Relaxed structures: C2/m Y2Si2O7(010) on Fm-3m HfO2(111)

2 cells of Y2Si2O7(010) on 6 of HfO2(111), with [100] along [10-1]; the film is strained by +4.0% and −0.1% in the plane and −2.2% along its normal. The learned potential PET-MAD placed the film on the substrate, for up to three pairs of terminations. DFT then relaxed up to 6 Å on each side of the interface, with the rest of the substrate held and the rest of the film rigid, and the same atoms of each slab alone.

The interface (42 Hf, 154 O, 20 Si and 20 Y atoms), relaxed in r2SCAN+rVV10:
236
Lattice="-7.1247 0 0 1.7812 -9.2553 0 0 0 56" pbc="T T F"
O -5.342 -7.199 7.112
O -1.779 -7.199 7.112
O -3.56 -4.114 7.112
O 0.002 -4.114 7.112
O -5.342 -1.029 7.112
O -1.779 -1.029 7.112
Hf -3.565 -6.176 7.91
Hf -0.003 -6.176 7.91
Hf -5.346 -3.091 7.91
Hf -1.784 -3.091 7.91
Hf -3.565 -0.006 7.91
Hf -0.003 -0.006 7.91
O -3.561 -8.229 8.643
O 0.001 -8.229 8.643
O -5.343 -5.144 8.643
O -1.78 -5.144 8.643
O -3.561 -2.058 8.643
O 0.001 -2.058 8.643
O -3.562 -6.172 10.044
O 0 -6.172 10.044
O -5.343 -3.087 10.044
O -1.781 -3.087 10.044
O -3.562 -0.002 10.044
O 0 -0.002 10.044
Hf -3.568 -8.229 10.786
Hf -0.006 -8.229 10.786
Hf -5.35 -5.144 10.786
Hf -1.787 -5.144 10.786
Hf -3.568 -2.059 10.786
Hf -0.006 -2.059 10.786
O -5.344 -7.2 11.514
O -1.782 -7.2 11.514
O -3.563 -4.115 11.514
O 0 -4.115 11.514
O -5.344 -1.03 11.514
O -1.782 -1.03 11.514
O -3.562 -8.227 12.982
O 0 -8.227 12.982
O -5.343 -5.142 12.982
O -1.781 -5.142 12.982
O -3.562 -2.057 12.982
O 0 -2.057 12.982
Hf -5.343 -7.199 13.709
Hf -1.781 -7.199 13.709
Hf -3.562 -4.114 13.709
Hf 0 -4.114 13.709
Hf -5.343 -1.028 13.709
Hf -1.781 -1.028 13.709
O -3.562 -6.17 14.436
O 0 -6.17 14.436
O -5.343 -3.085 14.436
O -1.781 -3.085 14.436
O -3.562 0 14.436
O 0 0 14.436
O -5.343 -7.199 15.89
O -1.781 -7.199 15.89
O -3.562 -4.114 15.89
O 0 -4.114 15.89
O -5.343 -1.028 15.89
O -1.781 -1.028 15.89
Hf -3.562 -6.17 16.617
Hf 0 -6.17 16.617
Hf -5.343 -3.085 16.617
Hf -1.781 -3.085 16.617
Hf -3.562 0 16.617
Hf 0 0 16.617
O -3.562 -8.227 17.344
O 0 -8.227 17.344
O -5.343 -5.142 17.344
O -1.781 -5.142 17.344
O -3.562 -2.057 17.344
O 0 -2.057 17.344
O -3.562 -6.17 18.799
O 0 -6.17 18.799
O -5.343 -3.085 18.799
O -1.781 -3.085 18.799
O -3.562 0 18.799
O 0 0 18.799
Hf -3.562 -8.227 19.526
Hf 0 -8.227 19.526
Hf -5.343 -5.142 19.526
Hf -1.781 -5.142 19.526
Hf -3.562 -2.057 19.526
Hf 0 -2.057 19.526
O -5.343 -7.199 20.253
O -1.781 -7.199 20.253
O -3.562 -4.114 20.253
O 0 -4.114 20.253
O -5.343 -1.028 20.253
O -1.781 -1.028 20.253
O -0.007 -8.159 21.674
O -5.38 -5.124 21.662
O 0.146 -2.075 21.749
O -3.699 -2.024 21.705
O -3.526 -8.244 21.829
O -1.723 -5.259 21.754
Hf -1.707 -7.234 22.405
Hf -3.537 -4.098 22.442
Hf -1.796 -1.109 22.444
Hf -5.325 -7.175 22.477
Hf -0.025 -4.118 22.484
Hf -5.341 -1.022 22.453
O -1.806 -3.084 22.767
O -3.677 -6.029 23.195
O -3.411 -0.039 23.236
O -0.171 -0.032 23.184
O 0.152 -6.178 23.284
O -5.29 -3.182 23.345
O -1.829 -7.114 24.452
O -5.368 -0.867 24.571
O -5.12 -7.377 24.696
O -0.296 -4.081 24.651
O -3.251 -4.043 24.835
O -1.77 -1.329 24.761
Hf -1.786 -9.171 25.31
Hf 0.028 -6.189 25.338
Hf -3.541 -6.135 25.275
Hf -0.148 -0.182 25.272
Hf -5.312 -3.079 25.369
O -5.399 -5.081 25.837
O -0.011 -8.247 25.902
Hf -1.648 -3.238 26.016
O 0.19 -2.095 26.207
O -3.741 -1.933 26.312
O -3.13 -7.983 26.37
O -1.638 -5.469 26.44
O -1.693 -3.201 28.111
Y -2.55 -6.905 28.305
O -4.393 -5.633 28.368
O -0.829 -8.347 28.534
Y -3.751 -1.682 28.507
O -5.659 -0.731 28.59
O 0.502 -4.352 29.294
Si -1.091 -3.973 29.518
Si -5.036 -4.787 29.587
O -1.89 -5.373 29.758
O -4.236 -3.351 29.8
Si -0.309 -8.699 30.026
Si -6.006 -0.07 30.017
O -3.38 -7.934 30.071
O 1.305 -8.958 30.248
O -2.86 -0.848 30.27
O -1.312 -3.066 30.869
O -4.877 -5.589 31.029
O -0.702 -7.605 31.162
O -5.578 -1.074 31.238
Y -2.74 -6.541 31.608
Y -3.543 -2.27 31.704
Y 0.868 -6.682 32.47
Y -0.033 -2.053 32.466
O -4.186 -7.687 32.931
O -1.204 -5.596 32.905
O -5.142 -3.145 32.923
O -2.109 -1.075 32.952
O -2.27 -9.002 34.241
Si -3.886 -8.629 34.241
O 0.199 -7.994 34.24
O -5.626 -5.385 34.241
Si -1.544 -4.749 34.241
O -3.16 -4.374 34.241
Si -4.777 -4.001 34.241
O -0.692 -3.366 34.24
O -6.517 -0.757 34.241
Si -2.434 -0.121 34.241
O -4.214 -7.741 35.572
O -1.218 -5.637 35.571
O -5.104 -3.113 35.572
O -2.108 -1.01 35.571
Y 0.847 -6.69 35.97
Y -0.044 -2.063 35.97
Y -2.715 -6.69 36.893
Y -3.606 -2.062 36.893
O -0.649 -7.739 37.293
O -4.78 -5.639 37.293
O -1.54 -3.111 37.293
O -5.671 -1.011 37.293
O 1.293 -9.002 38.623
Si -0.324 -8.629 38.623
O -3.363 -7.994 38.622
O -2.064 -5.385 38.622
Si -5.106 -4.749 38.622
O 0.402 -4.374 38.623
Si -1.214 -4.001 38.623
O -4.254 -3.366 38.622
O -2.954 -0.757 38.622
Si -5.997 -0.121 38.622
O -0.651 -7.741 39.953
O -4.78 -5.637 39.953
O -1.542 -3.113 39.953
O -5.671 -1.01 39.953
Y -2.716 -6.69 40.352
Y -3.606 -2.063 40.352
Y 0.848 -6.69 41.275
Y -0.043 -2.062 41.275
O -4.212 -7.739 41.675
O -1.218 -5.639 41.675
O -5.102 -3.111 41.675
O -2.109 -1.011 41.675
O -2.27 -9.002 43.005
Si -3.886 -8.629 43.005
O 0.199 -7.994 43.003
O -5.626 -5.385 43.004
Si -1.544 -4.749 43.004
O -3.16 -4.374 43.005
Si -4.777 -4.001 43.005
O -0.692 -3.366 43.003
O -6.517 -0.757 43.004
Si -2.434 -0.121 43.004
O -4.218 -7.73 44.321
O -1.214 -5.648 44.32
O -5.109 -3.102 44.321
O -2.105 -1.02 44.32
Y 0.846 -6.689 44.774
Y -0.044 -2.062 44.774
Y -2.715 -6.69 45.596
Y -3.606 -2.062 45.596
O -0.617 -7.724 46.138
O -4.812 -5.657 46.141
O -1.508 -3.096 46.138
O -5.702 -1.03 46.141
O -3.436 -7.936 47.313
O -1.997 -5.443 47.316
O -4.326 -3.308 47.313
O -2.887 -0.815 47.316
O 1.292 -9.005 47.491
Si -0.314 -8.627 47.482
Si -5.114 -4.753 47.483
O 0.402 -4.378 47.491
Si -1.205 -4 47.482
Si -6.005 -0.126 47.483
O -0.885 -7.943 48.831
O -4.541 -5.43 48.836
O -1.776 -3.316 48.831
O -5.432 -0.802 48.836
Y -2.715 -6.694 48.873
Y -3.606 -2.066 48.873

The strained slab of C2/m Y2Si2O7(010) alone (70 O, 20 Si and 20 Y atoms), relaxed in r2SCAN+rVV10:
110
Lattice="-7.1247 0 0 1.7812 -9.2553 0 0 0 33.6" pbc="T T F"
Y -2.714 -6.683 6.548
Y -3.608 -2.062 6.548
O -0.887 -7.929 6.605
O -4.542 -5.436 6.603
O -1.779 -3.307 6.604
O -5.435 -0.814 6.604
O 1.292 -9 7.937
O 0.402 -4.372 7.938
Si -6.005 -0.119 7.949
Si -0.317 -8.624 7.95
Si -5.114 -4.747 7.95
Si -1.208 -3.997 7.952
O -3.438 -7.928 8.107
O -1.993 -5.443 8.112
O -4.33 -3.301 8.112
O -2.884 -0.816 8.107
O -0.625 -7.728 9.294
O -4.807 -5.647 9.293
O -1.515 -3.096 9.293
O -5.697 -1.016 9.294
Y -2.716 -6.688 9.834
Y -3.606 -2.057 9.834
Y 0.846 -6.685 10.65
Y -0.043 -2.056 10.65
O -4.22 -7.728 11.1
O -1.213 -5.642 11.1
O -5.11 -3.1 11.1
O -2.103 -1.014 11.1
O -2.271 -8.997 12.419
Si -3.887 -8.625 12.419
O 0.198 -7.99 12.418
O -5.627 -5.38 12.418
Si -1.545 -4.744 12.418
O -3.161 -4.37 12.419
Si -4.778 -3.997 12.419
O -0.693 -3.362 12.418
O -6.518 -0.753 12.418
Si -2.436 -0.117 12.418
O -4.215 -7.736 13.749
O -1.219 -5.633 13.749
O -5.105 -3.109 13.749
O -2.11 -1.005 13.749
Y 0.845 -6.686 14.147
Y -0.045 -2.058 14.147
Y -2.716 -6.685 15.071
Y -3.607 -2.058 15.071
O -0.65 -7.734 15.471
O -4.782 -5.635 15.47
O -1.541 -3.107 15.471
O -5.672 -1.007 15.47
O 1.291 -8.997 16.801
Si -0.325 -8.625 16.801
O -3.365 -7.99 16.799
O -2.065 -5.38 16.8
Si -5.107 -4.744 16.8
O 0.401 -4.37 16.801
Si -1.215 -3.997 16.801
O -4.255 -3.362 16.799
O -2.955 -0.753 16.8
Si -5.998 -0.117 16.8
O -0.653 -7.736 18.131
O -4.781 -5.633 18.131
O -1.543 -3.109 18.131
O -5.672 -1.005 18.131
Y -2.717 -6.686 18.529
Y -3.607 -2.058 18.529
Y 0.846 -6.685 19.453
Y -0.044 -2.058 19.453
O -4.213 -7.734 19.853
O -1.219 -5.635 19.852
O -5.103 -3.107 19.853
O -2.11 -1.007 19.852
O -2.271 -8.997 21.182
Si -3.887 -8.625 21.182
O 0.198 -7.99 21.181
O -5.627 -5.38 21.182
Si -1.545 -4.744 21.181
O -3.161 -4.37 21.182
Si -4.778 -3.997 21.182
O -0.693 -3.362 21.181
O -6.518 -0.753 21.182
Si -2.436 -0.117 21.181
O -4.219 -7.725 22.498
O -1.216 -5.644 22.498
O -5.11 -3.098 22.498
O -2.106 -1.016 22.498
Y 0.845 -6.685 22.951
Y -0.046 -2.057 22.951
Y -2.716 -6.685 23.774
Y -3.607 -2.058 23.774
O -0.618 -7.72 24.316
O -4.813 -5.653 24.318
O -1.509 -3.092 24.316
O -5.703 -1.025 24.318
O -3.437 -7.932 25.49
O -1.998 -5.439 25.493
O -4.327 -3.304 25.49
O -2.889 -0.811 25.493
O 1.291 -9.001 25.669
Si -0.316 -8.623 25.659
Si -5.116 -4.749 25.66
O 0.401 -4.373 25.669
Si -1.206 -3.995 25.659
Si -6.006 -0.121 25.66
O -0.886 -7.939 27.009
O -4.542 -5.426 27.014
O -1.777 -3.311 27.009
O -5.433 -0.798 27.014
Y -2.716 -6.689 27.05
Y -3.607 -2.062 27.05
